Relaxed structures: amorphous Al40.5Mg36Si13.5Ti10 oxide

A learned potential made each cell by melting and quenching, and set its density. DFT then relaxed only the atoms.

A cell of the glass (Al14Mg12O47Si4Ti3), relaxed in r2SCAN:
80
Lattice="9.8842 0 0 0 9.8842 0 0 0 9.8842" pbc="T T T"
O 4.224 7.492 0.143
Al 9.77 0.553 0.245
O 3.407 0.476 0.411
Mg 7.431 9.051 0.403
O 1.55 4.794 0.536
O 0.995 1.835 0.628
O 7.325 3.504 0.675
O 9.399 6.674 0.709
O 5.941 0.171 1.167
O 3.404 3.189 1.392
O 2.119 8.103 1.535
O 9.323 9.309 1.59
Ti 2.541 1.516 1.816
Al 0.428 7.855 1.758
Al 3.762 7.53 1.904
Al 2.506 4.683 1.951
Si 7.606 3.256 2.203
Al 8.562 6.08 2.213
O 3.749 5.835 2.35
O 6.895 6.557 2.388
O 8.438 1.958 2.645
O 8.711 4.433 2.659
Mg 5.509 5.141 2.841
Mg 5.4 0.383 3.073
O 4.862 8.318 3.054
O 3.66 1.157 3.163
O 6.323 3.449 3.226
O 9.701 7.064 3.193
Mg 9.213 0.389 3.34
O 1.176 1.344 3.284
Mg 0.113 3.105 3.376
O 1.637 4.376 3.408
Al 6.249 7.484 3.787
O 7.648 8.478 4.298
Mg 2.545 1.451 4.749
O 5.663 6.071 4.671
O 6.166 0.969 4.757
Al 1.818 4.753 5.112
Mg 9.238 7.322 5.089
Mg 6.303 2.828 5.173
O 8.781 0.803 5.251
O 9.539 3.372 5.326
Al 7.225 9.718 5.516
O 2.354 3.191 5.674
O 0.607 5.87 5.794
O 3.054 5.906 5.819
Al 4.77 5.575 6.075
O 5.788 8.637 6.145
Si 9.05 2.109 6.205
O 0.596 8.48 6.212
O 4.984 3.83 6.274
O 3.742 1.12 6.38
O 7.914 6.441 6.517
Mg 9.038 4.806 6.681
Al 3.611 2.838 6.823
Ti 1.842 7.171 6.769
O 7.663 2.674 6.884
Al 4.44 9.513 6.957
O 8.055 9.114 7.149
O 0.218 1.507 7.298
Ti 6.913 7.627 7.346
O 3.107 8.421 7.282
Al 9.8 9.61 7.441
O 5.218 6.447 7.596
O 3.075 3.293 8.421
O 9.689 4.428 8.44
O 1.456 6.776 8.469
O 5.258 9.645 8.503
Mg 7.348 2.446 8.961
Mg 1.193 3.14 9.034
O 0.699 9.335 8.996
Si 5.28 6.523 9.257
O 6.759 7.329 9.266
Mg 2.501 8.512 9.339
O 8.226 0.761 9.406
O 5.322 2.163 9.371
Al 0.448 5.688 9.447
Al 4.251 3.515 9.705
Si 4.985 0.629 9.832
O 5.097 5.032 9.798

A cell of the glass (Al14Mg12O49Si5Ti3), relaxed in r2SCAN:
83
Lattice="10.0361 0 0 0 10.0361 0 0 0 10.0361" pbc="T T T"
O 4.076 7.88 0.374
Al 4.157 3.996 0.523
O 8.222 4.563 0.661
O 6.814 8.501 0.916
O 1.457 9.506 0.945
Ti 7.76 2.806 1.011
O 4.954 0.598 1.15
Mg 0.026 5.534 1.188
Mg 6.433 5.67 1.152
O 9.339 7.541 1.228
Al 5.125 8.922 1.229
O 1.805 6.703 1.374
O 1.147 3.867 1.467
Al 0.863 8.173 1.779
O 3.942 2.87 2.013
O 4.555 5.22 1.956
O 9.095 2.206 2.104
Al 7.954 8.124 2.182
Si 5.03 1.699 2.295
O 6.507 2.413 2.28
Mg 3.544 6.857 2.532
O 7.423 6.519 2.82
O 4.643 8.423 2.899
Al 0.48 3.479 3.055
O 8.338 9.535 3.122
O 9.705 5.153 3.219
Ti 3.625 4.208 3.529
O 1.175 8.135 3.525
O 4.765 1.087 3.799
Ti 8.742 1.139 3.813
O 2.056 3.353 3.996
Si 8.335 5.78 3.988
O 2.909 5.83 4.089
Al 4.399 9.449 4.248
O 9.648 2.801 4.43
O 0.428 0.456 4.649
Mg 1.018 6.339 4.737
O 7.47 4.659 4.78
Si 1.292 9.144 4.8
O 4.798 3.929 4.899
O 7.454 1.512 4.999
O 9.065 6.825 4.959
O 2.875 9.415 5.116
Mg 5.609 1.419 5.649
O 5.475 9.371 5.639
Mg 0.999 2.165 5.715
Mg 8.306 3.141 5.827
O 6.216 6.753 5.771
Al 6.004 4.977 5.905
O 0.912 8.301 6.134
Mg 3.102 4.393 6.33
O 1.371 5.452 6.559
Mg 9.004 7.928 6.555
Si 5.928 8.112 6.592
O 2.567 2.586 6.742
O 9.492 2.177 7.003
O 4.732 5.061 7.177
Mg 2.71 8.608 7.243
O 7.078 3.936 7.27
O 7.288 8.542 7.378
O 5.094 1.811 7.611
O 4.622 7.794 7.582
Si 0.811 5.988 7.979
O 9.296 6.539 7.983
Al 3.327 1.806 8.076
O 2.495 0.227 8.33
Al 6.243 2.839 8.443
Al 9.17 1.39 8.466
Al 4.961 6.213 8.473
O 1.812 7.207 8.516
Mg 7.987 5.166 8.648
O 9.504 9.692 8.771
O 0.729 4.827 9.139
O 6.549 6.333 9.249
O 7.683 2.008 9.269
Mg 7.943 8.256 9.259
Al 1.108 0.135 9.465
O 0.507 1.848 9.525
O 3.063 2.906 9.51
O 3.705 5.474 9.538
Al 1.375 3.314 9.877
O 5.793 3.635 9.948
Al 2.764 6.892 9.966

A cell of the glass (Al12Mg12O46Si4Ti4), relaxed in r2SCAN:
78
Lattice="9.8136 0 0 0 9.8136 0 0 0 9.8136" pbc="T T T"
O 9.754 6.864 0.245
Ti 3.532 8.561 0.374
O 4.455 6.565 0.535
O 1.958 5.047 0.576
O 0.177 2.541 0.746
O 2.969 2.618 0.691
O 7.71 0.59 0.956
O 5.192 1.731 1.06
O 7.36 6.535 1.141
O 5.243 8.822 1.123
O 1.896 8.581 1.267
Al 1.582 3.546 1.441
Al 6.108 0.396 1.738
Al 8.878 1.649 1.789
Mg 0.978 6.3 1.804
Al 4.163 2.847 2.143
O 5.126 4.366 2.198
Al 4.636 6.027 2.252
O 0.542 4.552 2.762
O 8.101 2.713 2.944
O 2.929 6.179 2.907
O 9.686 0.641 2.965
O 2.641 3.421 2.963
Ti 1.284 9.294 2.958
Mg 7.615 6.705 3.12
O 9.659 7.263 3.143
O 2.706 0.338 3.364
O 6.423 0.253 3.471
O 5.578 6.891 3.471
Mg 6.395 3.685 3.601
O 4.906 2.331 3.705
Al 9.102 3.93 3.797
Ti 2.455 4.876 4.116
O 7.75 4.977 4.235
Si 5.661 1.2 4.574
Mg 8.515 1.212 4.629
O 1.136 8.619 4.729
Si 0.223 7.239 4.751
O 9.787 2.896 5.095
O 4.02 5.325 5.126
Al 4.809 6.984 5.074
O 1.244 6.001 5.172
O 6.826 2.062 5.325
Mg 2.836 9.739 5.299
O 8.647 7.087 5.524
O 4.729 0.523 5.687
O 2.498 3.453 5.784
O 3.598 7.986 5.903
O 8.594 0.042 6.158
Mg 7.288 5.75 6.155
O 6.078 7.376 6.215
Si 1.127 2.684 6.257
O 1.476 1.072 6.36
O 5.941 4.376 6.606
Ti 4.146 4.08 6.747
Mg 2.271 6.908 6.837
Mg 7.773 8.214 6.908
Al 0.27 9.721 7.005
Mg 5.028 8.962 7.057
Mg 6.495 2.585 7.198
O 0.813 8.093 7.225
O 0.601 3.203 7.676
O 3.348 5.29 7.789
O 4.559 2.624 7.949
O 6.605 9.253 8.347
O 7.635 6.741 8.376
O 7.857 2.161 8.471
O 9.566 0.059 8.737
O 2.707 7.481 8.887
O 3.698 0.103 8.98
Al 7.887 0.491 8.973
Al 9.273 3.112 8.978
Mg 0.816 8.272 9.187
Al 4.072 1.789 9.436
Al 3.117 5.829 9.425
O 8.562 4.564 9.5
Si 8.374 6.122 9.709
Mg 6.278 7.602 9.697

A cell of the glass (Al14Mg12O49Si5Ti3), relaxed in r2SCAN:
83
Lattice="10.0361 0 0 0 10.0361 0 0 0 10.0361" pbc="T T T"
Al 4.746 6.554 0.186
O 2.961 6.901 0.401
O 9.209 8.947 0.426
Mg 7.789 7.484 0.458
O 8.211 1.485 0.568
Al 1.891 1.561 0.739
O 3.648 1.24 0.757
Mg 9.768 3.872 0.897
Al 7.043 2.594 1.309
O 1.413 4.935 1.397
Ti 9.534 0.451 1.48
O 5.503 6.05 1.631
O 1.369 0.056 1.81
O 0.74 2.479 1.841
O 8.144 3.77 2.117
Mg 1.946 6.644 2.259
Al 4.189 1.683 2.368
O 5.94 1.904 2.438
O 7.75 7.38 2.456
O 3.421 3.224 2.628
Al 1.664 3.75 2.981
O 8.792 9.99 2.988
Al 6.351 6.462 3.098
O 0.645 7.849 3.161
O 3.476 0.443 3.428
Al 8.943 8.264 3.41
Al 1.8 9.331 3.369
Si 8.474 4.201 3.689
O 2.608 5.415 3.739
O 3.264 8.135 3.717
O 9.991 4.754 3.765
O 5.871 9.347 3.822
O 7.374 5.309 4.141
Mg 6.529 1.135 4.165
Si 4.357 9.33 4.243
O 1.86 2.922 4.586
Mg 3.777 3.464 4.636
O 5.293 6.641 4.557
O 8.208 2.885 4.654
Ti 3.396 6.445 4.945
O 1.287 9.945 4.94
O 5.004 2.02 5.195
Mg 0.225 6.392 5.25
O 8.758 7.912 5.16
Al 1.459 1.548 5.508
O 7.837 0.616 5.59
Mg 6.844 6.266 5.895
O 1.99 7.131 5.862
O 4.143 9.503 5.881
Si 8.47 2.055 6.064
O 3.802 4.945 6.189
Al 8.056 9.063 6.33
O 0.01 1.99 6.452
Mg 2.242 9.044 6.519
Al 4.367 1.337 6.686
O 6.632 8.078 6.785
O 2.536 1.308 6.926
O 9.359 5.663 6.877
O 7.674 2.56 7.354
O 6.15 5.146 7.404
Si 4.652 4.553 7.521
O 4.527 2.95 7.672
O 3.698 7.837 7.931
Ti 5.333 8.632 7.928
O 8.546 9.71 7.921
O 5.414 0.449 8.038
Mg 1.04 2.396 8.18
O 1.174 8.581 8.241
Si 9.75 5.442 8.41
Mg 7.427 4.117 8.505
Mg 7.271 1.215 8.734
O 1.332 5.825 8.74
Al 2.26 7.377 8.818
O 9.698 3.856 8.896
Al 9.947 9.522 8.949
O 4.099 5.138 9.063
O 8.625 6.03 9.433
O 0.69 0.977 9.518
O 5.871 7.771 9.526
Mg 4.373 2.547 9.556
O 2.335 3.111 9.589
O 6.318 3.042 9.816
Al 2.366 4.846 9.925

A cell of the glass (Al14Mg12O49Si5Ti3), relaxed in r2SCAN:
83
Lattice="10.0361 0 0 0 10.0361 0 0 0 10.0361" pbc="T T T"
Al 7.087 3.418 0.053
Mg 5.784 0.411 0.372
Mg 2.632 2.484 0.528
O 2.613 7.938 0.469
Al 8.682 9.708 0.546
Al 1.481 9.395 0.762
O 6.652 4.949 0.879
O 9.758 0.94 1.029
O 6.45 2.107 1.054
Al 9.547 2.661 1.108
O 1.018 3.564 1.074
Si 1.43 5.171 1.157
Al 4.295 7.914 1.171
O 4.608 9.554 1.61
O 2.915 5.122 1.682
O 7.835 8.834 1.752
O 0.324 5.91 2.142
Mg 4.712 4.843 2.196
O 3.054 2.313 2.407
O 8.499 3.108 2.457
O 1.633 9.444 2.53
O 4.813 6.902 2.624
Al 6.93 2.302 2.75
Mg 7.692 4.9 2.711
Mg 3.442 0.465 2.82
O 6.019 3.741 3.266
Al 7.546 9.312 3.362
Al 2.369 3.366 3.628
O 6.791 0.853 3.666
Si 0.243 5.854 3.792
Al 0.719 8.899 3.907
O 3.719 4.349 4.169
O 0.998 4.466 4.197
O 8.698 5.785 4.184
Si 5.137 7.259 4.221
O 9.094 9.345 4.218
O 6.28 8.428 4.266
O 0.955 7.195 4.418
O 3.886 0.553 4.776
O 5.913 5.91 4.838
O 1.835 2.21 4.893
Ti 5.245 4.167 5.054
O 3.933 7.558 5.217
Mg 5.731 0.072 5.334
O 1.456 9.641 5.397
Si 2.513 0.902 5.571
O 6.91 3.505 5.635
Mg 9.216 0.196 5.958
Mg 0.581 3.461 5.959
Mg 7.601 5.623 5.985
Mg 2.234 7.817 6.12
O 9.494 1.986 6.527
O 7.191 0.901 6.552
O 4.39 3.57 6.733
O 8.84 4.448 6.945
Ti 7.928 2.82 6.971
O 2.703 1.143 7.13
O 5.797 8.817 7.082
O 8.774 8.863 7.396
O 1.45 4.206 7.461
O 6.313 6.185 7.595
O 0.94 7.435 7.703
Al 7.165 9.669 7.746
Al 3.097 4.359 7.809
Ti 4.986 7.35 7.85
O 3.452 6.087 7.971
O 3.204 8.524 7.983
Al 4.899 2.575 8.18
O 6.567 3.064 8.435
Si 9.601 7.889 8.428
Al 3.248 0.186 8.464
Mg 9.927 4.831 8.563
O 4.844 0.901 8.716
O 8.749 6.626 8.915
Al 2.291 7.109 8.915
O 3.698 3.396 9.185
O 7.416 9.964 9.416
Mg 6.938 6.346 9.558
O 8.812 3.448 9.731
O 1.289 5.784 9.709
O 5.283 7.487 9.738
O 0.012 8.761 9.802
O 2.324 0.61 9.907

A cell of the glass (Al14Mg12O49Si4Ti4), relaxed in r2SCAN:
83
Lattice="10.0088 0 0 0 10.0088 0 0 0 10.0088" pbc="T T T"
O 7.952 3.222 0.067
O 9.405 8.785 0.2
O 9.107 6.04 0.367
O 1.93 9.012 0.479
Al 6.128 3.839 0.647
Al 8.241 7.543 0.646
O 4.211 7.139 0.715
Al 3.752 2.498 0.765
O 0.14 1.175 0.895
O 1.888 5.795 1.013
Si 0.536 9.576 1.065
O 7.334 0.598 1.217
O 4.296 4.12 1.236
Mg 3.682 9.224 1.283
Ti 8.687 2.462 1.55
Al 0.268 5.399 1.522
Al 3.573 5.696 1.546
O 3.754 1.198 1.912
O 9.875 3.756 2.075
O 6.896 3.386 2.238
O 7.846 8.033 2.318
O 0.426 9.083 2.651
Al 7.506 9.956 2.828
O 0.034 6.188 3.09
O 4.089 5.806 3.222
O 8.352 1.596 3.276
O 3.695 9.091 3.432
Ti 9.277 7.852 3.514
Al 4.285 0.997 3.552
O 6.006 0.463 3.718
Ti 6.792 2.602 3.896
O 4.899 2.75 4.018
O 2.414 3.808 4.126
Mg 0.397 4.325 4.222
Al 4.049 4.35 4.208
Mg 4.471 7.4 4.173
O 8.333 9.339 4.322
Al 2.571 9.283 4.829
O 3.009 1.027 4.859
O 0.334 2.458 4.991
O 7.176 3.964 4.955
Mg 9.292 0.916 5.07
Al 2.019 2.48 5.196
O 6.164 7.559 5.155
O 9.163 7.086 5.263
Mg 6.664 9.492 5.425
O 2.918 7.644 5.513
O 1.003 9.468 5.721
O 4.671 4.999 5.782
O 7.455 1.368 5.873
O 0.819 5.139 6.05
Mg 0.966 7.07 6.115
Ti 7.568 7.057 6.193
Al 6.202 4.342 6.366
Mg 3.709 6.34 6.841
O 5.356 0.255 6.891
O 2.315 3.1 6.866
O 7.786 8.581 7.019
Si 6.501 1.434 7.156
O 5.682 2.845 7.235
O 7.296 5.471 7.211
Si 1.395 4.425 7.39
Si 1.294 9.534 7.392
O 2.856 0.002 7.604
Mg 3.672 2.161 7.91
O 1.096 7.997 7.867
O 0.211 0.538 8.017
O 2.386 5.555 8.057
O 4.644 7.516 8.065
Al 4.417 9.255 8.05
O 0.214 3.921 8.398
O 7.226 0.963 8.52
Mg 8.532 9.473 8.573
Mg 8.345 4.817 8.95
Mg 0.744 2.12 9.156
O 2.622 2.364 9.505
Al 5.555 6.951 9.545
Mg 1.973 7.091 9.467
O 6.966 7.977 9.609
O 4.814 9.783 9.666
O 6.272 5.34 9.765
Al 6.194 0.814 9.969
O 5.364 2.357 9.954
